Relaxed crystal structures

LiEuInS3 (Cmcm), relaxed in r2SCAN+rVV10:
{"group": "Cmcm", "cell": {"a": 4.035, "b": 13.372, "c": 9.611}, "sites": [["Eu", "4c", 0, 0.7513, 0.25], ["Li", "4a", 0, 0, 0], ["In", "4c", 0, 0.475, 0.25], ["S", "4c", 0, 0.0839, 0.25], ["S", "8f", 0, 0.3572, 0.0595]]}

EuInBS3 (C2/m), relaxed in r2SCAN+rVV10:
{"group": "C2/m", "cell": {"a": 11.798, "b": 6.55, "c": 7.731, "beta": 105.08}, "sites": [["Eu", "2a", 0, 0, 0], ["Eu", "2c", 0, 0, 0.5], ["In", "4i", 0.6778, 0, 0.7242], ["B", "4i", 0.6812, 0, 0.248], ["S", "8j", 0.1208, 0.2579, 0.295], ["S", "4i", 0.8107, 0, 0.1611]]}

NaEu2InS4 (I-42m), relaxed in r2SCAN+rVV10:
{"group": "I-42m", "cell": {"a": 7.1, "c": 7.06}, "sites": [["In", "2a", 0, 0, 0], ["Na", "2b", 0, 0, 0.5], ["Eu", "4c", 0, 0.5, 0], ["S", "8i", 0.1983, 0.1983, 0.2115]]}

Eu2InAlS5 (Cm), relaxed in r2SCAN+rVV10:
{"group": "Cm", "cell": {"a": 17.194, "b": 3.945, "c": 6.491, "beta": 96.02}, "sites": [["Eu", "2a", 0, 0, 0], ["Eu", "2a", 0.2433, 0, 0.9746], ["In", "2a", 0.3833, 0, 0.4448], ["Al", "2a", 0.6331, 0, 0.5354], ["S", "2a", 0.1988, 0, 0.4673], ["S", "2a", 0.3923, 0, 0.8121], ["S", "2a", 0.5205, 0, 0.3329], ["S", "2a", 0.6211, 0, 0.8774], ["S", "2a", 0.8441, 0, 0.219]]}

KEu2InS4 (I-42m), relaxed in r2SCAN+rVV10:
{"group": "I-42m", "cell": {"a": 7.167, "c": 7.448}, "sites": [["In", "2a", 0, 0, 0], ["K", "2b", 0, 0, 0.5], ["Eu", "4c", 0, 0.5, 0], ["S", "8i", 0.2046, 0.2046, 0.1869]]}

EuIn2As2 (P63/mmc), relaxed in r2SCAN+rVV10:
{"group": "P6_3/mmc", "cell": {"a": 4.215, "c": 17.768}, "sites": [["Eu", "2a", 0, 0, 0], ["In", "4f", "2/3", "1/3", 0.1718], ["As", "4f", "1/3", "2/3", 0.1053]]}
